Relaxed structures: bilayer MoTe2

The layers stand free in vacuum.

The bilayer (2 Mo and 4 Te atoms), relaxed in r2SCAN+rVV10:
6
Lattice="3.5405 0 0 -1.7703 3.0662 0 0 0 25.92" pbc="T T F"
Te 1.77 1.022 7.616
Mo 0 2.044 9.409
Te 1.77 1.022 11.205
Te 0 2.044 14.715
Mo 1.77 1.022 16.511
Te 0 2.044 18.304

One layer alone (1 Mo and 2 Te atoms), relaxed in r2SCAN+rVV10:
3
Lattice="3.5405 0 0 -1.7703 3.0662 0 0 0 25.92" pbc="T T F"
Te 0 2.044 14.716
Mo 1.77 1.022 16.51
Te 0 2.044 18.304
